Relaxed structures: P4/nmm Ta2Se(001) on Im-3m W(100)

8 cells of Ta2Se(001) on 9 of W(100), with [1-10] along [001]; the film is strained by −0.5% and −0.5% in the plane and +0.6% along its normal. The learned potential PET-MAD placed the film on the substrate, for up to three pairs of terminations. DFT then relaxed up to 6 Å on each side of the interface, with the rest of the substrate held and the rest of the film rigid, and the same atoms of each slab alone.

The interface (32 Se, 64 Ta and 72 W atoms), relaxed in r2SCAN+rVV10:
168
Lattice="9.4765 0 0 0 9.4765 0 0 0 43.2" pbc="T T F"
W 1.586 1.579 6.52
W 4.745 1.579 6.52
W 7.904 1.579 6.52
W 1.586 4.738 6.52
W 4.745 4.738 6.52
W 7.904 4.738 6.52
W 1.586 7.897 6.52
W 4.745 7.897 6.52
W 7.904 7.897 6.52
W 0.002 0.001 7.915
W 3.161 0.001 7.915
W 6.32 0.001 7.915
W 0.002 3.159 7.915
W 3.161 3.159 7.915
W 6.32 3.159 7.915
W 0.002 6.318 7.915
W 3.161 6.318 7.915
W 6.32 6.318 7.915
W 1.58 1.579 9.566
W 4.739 1.579 9.566
W 7.898 1.579 9.566
W 1.58 4.738 9.566
W 4.739 4.738 9.566
W 7.898 4.738 9.566
W 1.58 7.897 9.566
W 4.739 7.897 9.566
W 7.898 7.897 9.566
W 0 0 11.109
W 3.159 0 11.109
W 6.318 0 11.109
W 0 3.159 11.109
W 3.159 3.159 11.109
W 6.318 3.159 11.109
W 0 6.318 11.109
W 3.159 6.318 11.109
W 6.318 6.318 11.109
W 1.58 1.577 12.713
W 4.739 1.579 12.704
W 7.898 1.578 12.713
W 1.579 4.737 12.702
W 4.738 4.738 12.706
W 7.898 4.737 12.704
W 1.579 7.897 12.713
W 4.739 7.897 12.702
W 7.899 7.896 12.713
W 6.328 -0.001 14.249
W 0 3.148 14.248
W 3.163 3.158 14.258
W 6.317 3.159 14.256
W 0.001 6.324 14.255
W 3.161 6.315 14.261
W 6.318 6.314 14.258
W 0.002 9.474 14.26
W 3.152 9.475 14.254
W 4.739 1.599 15.841
W 1.6 4.737 15.827
W 7.877 4.737 15.839
W 4.739 7.876 15.825
W 1.588 1.578 15.897
W 7.896 1.58 15.896
W 4.739 4.737 15.897
W 1.585 7.89 15.9
W 7.898 7.888 15.898
W 0.009 3.278 17.296
W 0.01 6.165 17.326
W 0.008 9.467 17.345
W 3.309 9.464 17.324
W 6.194 9.465 17.299
W 3.157 3.192 17.424
W 6.306 3.174 17.41
W 3.183 6.297 17.443
W 6.284 6.319 17.427
Se 2.217 4.801 19.335
Se 4.687 7.275 19.33
Se 4.688 2.369 19.369
Se 7.125 4.801 19.366
Se 2.206 0.099 19.52
Se 9.396 7.286 19.517
Se 7.129 0.1 19.554
Se 9.396 2.366 19.559
Ta 4.668 4.826 20.457
Ta 4.675 0.072 20.555
Ta 2.316 2.471 20.606
Ta 7.024 2.468 20.624
Ta 9.418 4.817 20.557
Ta 2.32 7.174 20.589
Ta 7.021 7.177 20.602
Ta 9.409 0.083 20.696
Ta 4.667 2.473 22.238
Ta 2.326 4.826 22.231
Ta 7.019 4.826 22.237
Ta 4.667 7.165 22.23
Ta 2.32 0.08 22.287
Ta 7.022 0.079 22.301
Ta 9.412 2.47 22.303
Ta 9.412 7.172 22.286
Ta 4.671 0.082 23.788
Ta 9.409 0.082 23.788
Ta 2.302 2.451 23.788
Ta 7.04 2.451 23.788
Ta 4.671 4.82 23.788
Ta 9.409 4.82 23.788
Ta 2.302 7.189 23.788
Ta 7.04 7.189 23.788
Ta 2.302 0.083 25.424
Ta 7.04 0.083 25.424
Ta 4.671 2.452 25.424
Ta 9.409 2.452 25.424
Ta 2.302 4.821 25.424
Ta 7.04 4.821 25.424
Ta 4.671 7.19 25.424
Ta 9.409 7.19 25.424
Se 4.67 0.081 26.646
Se 9.409 0.081 26.646
Se 2.301 2.45 26.646
Se 7.04 2.45 26.646
Se 4.67 4.819 26.646
Se 9.409 4.819 26.646
Se 2.301 7.188 26.646
Se 7.04 7.188 26.646
Se 2.302 0.082 29.441
Se 7.04 0.082 29.441
Se 4.671 2.451 29.441
Se 9.409 2.451 29.441
Se 2.302 4.82 29.441
Se 7.04 4.82 29.441
Se 4.671 7.189 29.441
Se 9.409 7.189 29.441
Ta 4.672 0.083 30.662
Ta 9.41 0.083 30.662
Ta 2.303 2.452 30.662
Ta 7.041 2.452 30.662
Ta 4.672 4.821 30.662
Ta 9.41 4.821 30.662
Ta 2.303 7.19 30.662
Ta 7.041 7.19 30.662
Ta 2.303 0.082 32.298
Ta 7.041 0.082 32.298
Ta 4.672 2.451 32.298
Ta 9.41 2.451 32.298
Ta 2.303 4.821 32.298
Ta 7.041 4.821 32.298
Ta 4.672 7.19 32.298
Ta 9.41 7.19 32.298
Ta 4.672 0.082 33.821
Ta 9.41 0.082 33.821
Ta 2.303 2.451 33.821
Ta 7.041 2.451 33.821
Ta 4.672 4.821 33.821
Ta 9.41 4.821 33.821
Ta 2.303 7.19 33.821
Ta 7.041 7.19 33.821
Ta 2.299 0.081 35.43
Ta 7.037 0.081 35.43
Ta 4.668 2.45 35.43
Ta 9.406 2.45 35.43
Ta 2.299 4.819 35.43
Ta 7.037 4.819 35.43
Ta 4.668 7.188 35.43
Ta 9.406 7.188 35.43
Se 4.668 0.084 36.647
Se 9.406 0.084 36.647
Se 2.299 2.453 36.647
Se 7.037 2.453 36.647
Se 4.668 4.822 36.647
Se 9.406 4.822 36.647
Se 2.299 7.191 36.647
Se 7.037 7.191 36.647

The strained slab of P4/nmm Ta2Se(001) alone (32 Se and 64 Ta atoms), relaxed in r2SCAN+rVV10:
96
Lattice="9.4765 0 0 0 9.4765 0 0 0 30.24" pbc="T T F"
Se 2.316 0.067 6.506
Se 7.054 0.067 6.506
Se 4.685 2.436 6.506
Se 9.424 2.436 6.506
Se 2.316 4.805 6.506
Se 7.054 4.805 6.506
Se 4.685 7.174 6.506
Se 9.424 7.174 6.506
Ta 4.685 0.067 7.727
Ta 9.424 0.067 7.727
Ta 2.316 2.436 7.727
Ta 7.054 2.436 7.727
Ta 4.685 4.805 7.727
Ta 9.424 4.805 7.727
Ta 2.316 7.174 7.727
Ta 7.054 7.174 7.727
Ta 2.316 0.066 9.348
Ta 7.055 0.066 9.348
Ta 4.686 2.435 9.348
Ta 9.424 2.435 9.348
Ta 2.316 4.804 9.348
Ta 7.055 4.804 9.348
Ta 4.686 7.173 9.348
Ta 9.424 7.173 9.348
Ta 4.686 0.066 10.866
Ta 9.424 0.066 10.866
Ta 2.317 2.435 10.866
Ta 7.055 2.435 10.866
Ta 4.686 4.804 10.866
Ta 9.424 4.804 10.866
Ta 2.317 7.173 10.866
Ta 7.055 7.173 10.866
Ta 2.316 0.066 12.502
Ta 7.054 0.066 12.502
Ta 4.685 2.435 12.502
Ta 9.424 2.435 12.502
Ta 2.316 4.804 12.502
Ta 7.054 4.804 12.502
Ta 4.685 7.174 12.502
Ta 9.424 7.174 12.502
Se 4.685 0.065 13.723
Se 9.423 0.065 13.723
Se 2.316 2.434 13.723
Se 7.054 2.434 13.723
Se 4.685 4.803 13.723
Se 9.423 4.803 13.723
Se 2.316 7.172 13.723
Se 7.054 7.172 13.723
Se 2.316 0.065 16.519
Se 7.054 0.065 16.519
Se 4.685 2.434 16.519
Se 9.424 2.434 16.519
Se 2.316 4.804 16.519
Se 7.054 4.804 16.519
Se 4.685 7.173 16.519
Se 9.424 7.173 16.519
Ta 4.686 0.066 17.74
Ta 9.425 0.066 17.74
Ta 2.317 2.435 17.74
Ta 7.055 2.435 17.74
Ta 4.686 4.805 17.74
Ta 9.425 4.805 17.74
Ta 2.317 7.174 17.74
Ta 7.055 7.174 17.74
Ta 2.317 0.066 19.376
Ta 7.055 0.066 19.376
Ta 4.686 2.435 19.376
Ta 9.424 2.435 19.376
Ta 2.317 4.804 19.376
Ta 7.055 4.804 19.376
Ta 4.686 7.173 19.376
Ta 9.424 7.173 19.376
Ta 4.686 0.066 20.898
Ta 9.425 0.066 20.898
Ta 2.317 2.435 20.898
Ta 7.055 2.435 20.898
Ta 4.686 4.804 20.898
Ta 9.425 4.804 20.898
Ta 2.317 7.173 20.898
Ta 7.055 7.173 20.898
Ta 2.313 0.065 22.508
Ta 7.052 0.065 22.508
Ta 4.683 2.434 22.508
Ta 9.421 2.434 22.508
Ta 2.313 4.803 22.508
Ta 7.052 4.803 22.508
Ta 4.683 7.172 22.508
Ta 9.421 7.172 22.508
Se 4.682 0.067 23.725
Se 9.421 0.067 23.725
Se 2.313 2.437 23.725
Se 7.051 2.437 23.725
Se 4.682 4.806 23.725
Se 9.421 4.806 23.725
Se 2.313 7.175 23.725
Se 7.051 7.175 23.725
